Relaxed structures from a DFT study of CH2CO adsorbed on Rh(111)

They can include metastable forms and reference structures, such as a clean host or a free molecule. Learned potentials proposed many of the starting structures, and made any amorphous part.

A slab (C2H2ORh64), relaxed in rev-vdW-DF2 with the first 32 atoms held:
69
Lattice="10.7803 0 0 -5.3901 9.336 0 0 0 22.5" pbc="T T F"
Rh 0 1.556 6
Rh 2.695 1.556 6
Rh 5.39 1.556 6
Rh 8.085 1.556 6
Rh -1.347 3.89 6
Rh 1.347 3.89 6
Rh 4.043 3.89 6
Rh 6.738 3.89 6
Rh -2.695 6.224 6
Rh 0 6.224 6
Rh 2.695 6.224 6
Rh 5.39 6.224 6
Rh -4.043 8.558 6
Rh -1.348 8.558 6
Rh 1.348 8.558 6
Rh 4.043 8.558 6
Rh 1.347 0.778 8.2
Rh 4.043 0.778 8.2
Rh 6.738 0.778 8.2
Rh 9.433 0.778 8.2
Rh 0 3.112 8.2
Rh 2.695 3.112 8.2
Rh 5.39 3.112 8.2
Rh 8.085 3.112 8.2
Rh -1.347 5.446 8.2
Rh 1.347 5.446 8.2
Rh 4.043 5.446 8.2
Rh 6.738 5.446 8.2
Rh -2.695 7.78 8.2
Rh 0 7.78 8.2
Rh 2.695 7.78 8.2
Rh 5.39 7.78 8.2
Rh 2.683 0.002 10.363
Rh -1.335 2.321 10.391
Rh 1.334 2.328 10.377
Rh 4.033 2.329 10.361
Rh 6.745 2.327 10.361
Rh -0.006 4.669 10.362
Rh 2.69 4.672 10.363
Rh 5.388 4.675 10.361
Rh 8.082 4.668 10.367
Rh -1.358 7.006 10.364
Rh 1.344 7.004 10.362
Rh 4.041 7.011 10.37
Rh 6.727 7.011 10.364
Rh -0.002 9.334 10.371
Rh 2.705 9.331 10.386
Rh 5.386 9.332 10.374
Rh 2.713 1.569 12.521
Rh 5.382 1.558 12.527
Rh 8.055 1.566 12.53
Rh -1.366 3.917 12.528
Rh 1.349 3.912 12.524
Rh 4.04 3.884 12.527
Rh 6.727 3.887 12.526
Rh -2.708 6.23 12.536
Rh -0.013 6.231 12.527
Rh 2.673 6.211 12.529
Rh 5.385 6.185 12.513
Rh -1.37 8.559 12.536
Rh 1.326 8.556 12.532
Rh 0.005 1.616 12.581
Rh 4.003 8.524 12.64
Rh -4.044 8.552 12.655
C 5.515 9.074 14.203
O 0.156 0.977 14.553
C 4.549 8.14 14.706
H 4.85 7.097 14.859
H 3.809 8.521 15.42

A slab (C2H2ORh64), relaxed in rev-vdW-DF2 with the first 32 atoms held:
69
Lattice="10.7803 0 0 -5.3901 9.336 0 0 0 22.5" pbc="T T F"
Rh 0 1.556 6
Rh 2.695 1.556 6
Rh 5.39 1.556 6
Rh 8.085 1.556 6
Rh -1.347 3.89 6
Rh 1.347 3.89 6
Rh 4.043 3.89 6
Rh 6.738 3.89 6
Rh -2.695 6.224 6
Rh 0 6.224 6
Rh 2.695 6.224 6
Rh 5.39 6.224 6
Rh -4.043 8.558 6
Rh -1.348 8.558 6
Rh 1.348 8.558 6
Rh 4.043 8.558 6
Rh 1.347 0.778 8.2
Rh 4.043 0.778 8.2
Rh 6.738 0.778 8.2
Rh 9.433 0.778 8.2
Rh 0 3.112 8.2
Rh 2.695 3.112 8.2
Rh 5.39 3.112 8.2
Rh 8.085 3.112 8.2
Rh -1.347 5.446 8.2
Rh 1.347 5.446 8.2
Rh 4.043 5.446 8.2
Rh 6.738 5.446 8.2
Rh -2.695 7.78 8.2
Rh 0 7.78 8.2
Rh 2.695 7.78 8.2
Rh 5.39 7.78 8.2
Rh 2.683 0.005 10.365
Rh 5.39 0.004 10.367
Rh 10.77 0.011 10.388
Rh 1.34 2.334 10.365
Rh 4.031 2.339 10.366
Rh 6.739 2.333 10.366
Rh 9.434 2.329 10.368
Rh -0.005 4.667 10.365
Rh 2.689 4.672 10.369
Rh 5.381 4.677 10.365
Rh 8.082 4.667 10.366
Rh -1.353 7.005 10.363
Rh 1.347 7.008 10.364
Rh 4.039 7.014 10.375
Rh 6.727 7.01 10.364
Rh 2.705 9.335 10.376
Rh 2.694 1.56 12.528
Rh 5.375 1.565 12.53
Rh 8.045 1.577 12.52
Rh -1.357 3.9 12.531
Rh 1.334 3.895 12.532
Rh 4.033 3.894 12.531
Rh 6.724 3.9 12.53
Rh -2.701 6.224 12.528
Rh -0.01 6.229 12.527
Rh 2.684 6.229 12.532
Rh 5.383 6.224 12.528
Rh -4.021 8.543 12.529
Rh -1.351 8.563 12.529
Rh 1.327 8.56 12.532
Rh 4.027 8.564 12.638
Rh -0.008 1.558 12.675
C -0.284 1.05 14.597
C 4.328 9.114 14.623
H 4.902 8.326 15.139
H 3.357 9.272 15.12
O 0.154 1.732 15.483

A slab (C2H2ORh64), relaxed in rev-vdW-DF2 with the first 32 atoms held:
69
Lattice="10.7803 0 0 -5.3901 9.336 0 0 0 22.5" pbc="T T F"
Rh 0 1.556 6
Rh 2.695 1.556 6
Rh 5.39 1.556 6
Rh 8.085 1.556 6
Rh -1.347 3.89 6
Rh 1.347 3.89 6
Rh 4.043 3.89 6
Rh 6.738 3.89 6
Rh -2.695 6.224 6
Rh 0 6.224 6
Rh 2.695 6.224 6
Rh 5.39 6.224 6
Rh -4.043 8.558 6
Rh -1.348 8.558 6
Rh 1.348 8.558 6
Rh 4.043 8.558 6
Rh 1.347 0.778 8.2
Rh 4.043 0.778 8.2
Rh 6.738 0.778 8.2
Rh 9.433 0.778 8.2
Rh 0 3.112 8.2
Rh 2.695 3.112 8.2
Rh 5.39 3.112 8.2
Rh 8.085 3.112 8.2
Rh -1.347 5.446 8.2
Rh 1.347 5.446 8.2
Rh 4.043 5.446 8.2
Rh 6.738 5.446 8.2
Rh -2.695 7.78 8.2
Rh 0 7.78 8.2
Rh 2.695 7.78 8.2
Rh 5.39 7.78 8.2
Rh 10.777 0 10.362
Rh -1.351 2.338 10.365
Rh 1.342 2.338 10.366
Rh 4.039 2.335 10.362
Rh 6.732 2.333 10.363
Rh -2.694 4.67 10.365
Rh -0.003 4.695 10.401
Rh 2.685 4.671 10.363
Rh 5.386 4.669 10.362
Rh -4.042 7.002 10.363
Rh -1.351 7.004 10.364
Rh 1.34 7.003 10.362
Rh 4.031 7.003 10.364
Rh -2.684 9.325 10.381
Rh -0.004 9.331 10.368
Rh 2.678 9.325 10.383
Rh -0.006 1.551 12.529
Rh 2.689 1.556 12.53
Rh 5.381 1.592 12.528
Rh 8.082 1.554 12.53
Rh -1.369 3.866 12.533
Rh 1.354 3.865 12.535
Rh 4.035 3.892 12.528
Rh 6.729 3.891 12.528
Rh -2.734 6.21 12.524
Rh 2.721 6.21 12.524
Rh 5.383 6.227 12.527
Rh -4.057 8.557 12.53
Rh 4.044 8.558 12.528
Rh -1.379 8.588 12.571
Rh 1.361 8.589 12.561
Rh -0.003 6.172 12.692
C -0.018 7.759 14.258
C 0.003 6.299 14.623
H -0.93 8.251 14.68
H 0.892 8.27 14.662
O 0.018 5.632 15.608

A slab (C2H2ORh64), relaxed in rev-vdW-DF2 with the first 32 atoms held:
69
Lattice="10.7803 0 0 -5.3901 9.336 0 0 0 22.5" pbc="T T F"
Rh 0 1.556 6
Rh 2.695 1.556 6
Rh 5.39 1.556 6
Rh 8.085 1.556 6
Rh -1.347 3.89 6
Rh 1.347 3.89 6
Rh 4.043 3.89 6
Rh 6.738 3.89 6
Rh -2.695 6.224 6
Rh 0 6.224 6
Rh 2.695 6.224 6
Rh 5.39 6.224 6
Rh -4.043 8.558 6
Rh -1.348 8.558 6
Rh 1.348 8.558 6
Rh 4.043 8.558 6
Rh 1.347 0.778 8.2
Rh 4.043 0.778 8.2
Rh 6.738 0.778 8.2
Rh 9.433 0.778 8.2
Rh 0 3.112 8.2
Rh 2.695 3.112 8.2
Rh 5.39 3.112 8.2
Rh 8.085 3.112 8.2
Rh -1.347 5.446 8.2
Rh 1.347 5.446 8.2
Rh 4.043 5.446 8.2
Rh 6.738 5.446 8.2
Rh -2.695 7.78 8.2
Rh 0 7.78 8.2
Rh 2.695 7.78 8.2
Rh 5.39 7.78 8.2
Rh 5.39 0.012 10.344
Rh 10.772 0.012 10.343
Rh 8.08 0.008 10.362
Rh -1.349 2.344 10.365
Rh 1.36 2.322 10.395
Rh 4.02 2.322 10.397
Rh 6.73 2.344 10.366
Rh -2.7 4.681 10.379
Rh -0.007 4.668 10.367
Rh 2.689 4.667 10.362
Rh 5.386 4.668 10.365
Rh -4.036 7 10.375
Rh -1.363 6.998 10.372
Rh 1.337 7.007 10.365
Rh 4.043 7.005 10.365
Rh -2.699 9.33 10.351
Rh -0.034 1.574 12.525
Rh 5.407 1.573 12.528
Rh 8.077 1.559 12.529
Rh -1.359 3.907 12.537
Rh 1.34 3.9 12.535
Rh 4.032 3.896 12.532
Rh 6.732 3.906 12.532
Rh 0.013 6.211 12.533
Rh 2.685 6.23 12.527
Rh 5.353 6.214 12.534
Rh -4.09 8.54 12.547
Rh -1.32 8.54 12.544
Rh 1.337 8.565 12.525
Rh 4.033 8.563 12.524
Rh 2.686 1.561 12.648
Rh -2.706 6.231 12.721
C -2.691 8.662 14.071
O 2.671 0.485 14.601
C -2.73 7.271 14.589
H -3.65 7.019 15.139
H -1.827 6.978 15.147

A slab (C2H2ORh64), relaxed in rev-vdW-DF2 with the first 32 atoms held:
69
Lattice="10.7803 0 0 -5.3901 9.336 0 0 0 22.5" pbc="T T F"
Rh 0 1.556 6
Rh 2.695 1.556 6
Rh 5.39 1.556 6
Rh 8.085 1.556 6
Rh -1.347 3.89 6
Rh 1.347 3.89 6
Rh 4.043 3.89 6
Rh 6.738 3.89 6
Rh -2.695 6.224 6
Rh 0 6.224 6
Rh 2.695 6.224 6
Rh 5.39 6.224 6
Rh -4.043 8.558 6
Rh -1.348 8.558 6
Rh 1.348 8.558 6
Rh 4.043 8.558 6
Rh 1.347 0.778 8.2
Rh 4.043 0.778 8.2
Rh 6.738 0.778 8.2
Rh 9.433 0.778 8.2
Rh 0 3.112 8.2
Rh 2.695 3.112 8.2
Rh 5.39 3.112 8.2
Rh 8.085 3.112 8.2
Rh -1.347 5.446 8.2
Rh 1.347 5.446 8.2
Rh 4.043 5.446 8.2
Rh 6.738 5.446 8.2
Rh -2.695 7.78 8.2
Rh 0 7.78 8.2
Rh 2.695 7.78 8.2
Rh 5.39 7.78 8.2
Rh 5.398 4.668 10.341
Rh -2.692 9.328 10.341
Rh 5.381 0.019 10.378
Rh 8.072 0.007 10.365
Rh 10.775 0.007 10.363
Rh 1.347 2.339 10.368
Rh 4.04 2.335 10.366
Rh 6.716 2.332 10.378
Rh 9.421 2.338 10.37
Rh 0.022 4.655 10.419
Rh 2.691 4.665 10.368
Rh 8.085 4.666 10.365
Rh -1.346 7.003 10.365
Rh 1.338 7.01 10.37
Rh 4.034 7.003 10.364
Rh 6.734 7.003 10.36
Rh -0.045 1.55 12.526
Rh 2.652 1.546 12.545
Rh 8.056 1.562 12.541
Rh -1.377 3.897 12.539
Rh 4.028 3.93 12.546
Rh 6.732 3.906 12.518
Rh -2.713 6.234 12.533
Rh -0.021 6.245 12.539
Rh 5.375 6.229 12.523
Rh 2.678 6.264 12.526
Rh -4.055 8.567 12.522
Rh -1.364 8.553 12.518
Rh 1.327 8.579 12.541
Rh 4.031 8.564 12.528
Rh 5.365 1.569 12.724
Rh 1.302 3.916 12.654
C 3.264 2.783 14.086
C 4.471 2.08 14.588
O 2.265 3.352 14.63
H 4.248 1.154 15.142
H 5.166 2.732 15.141
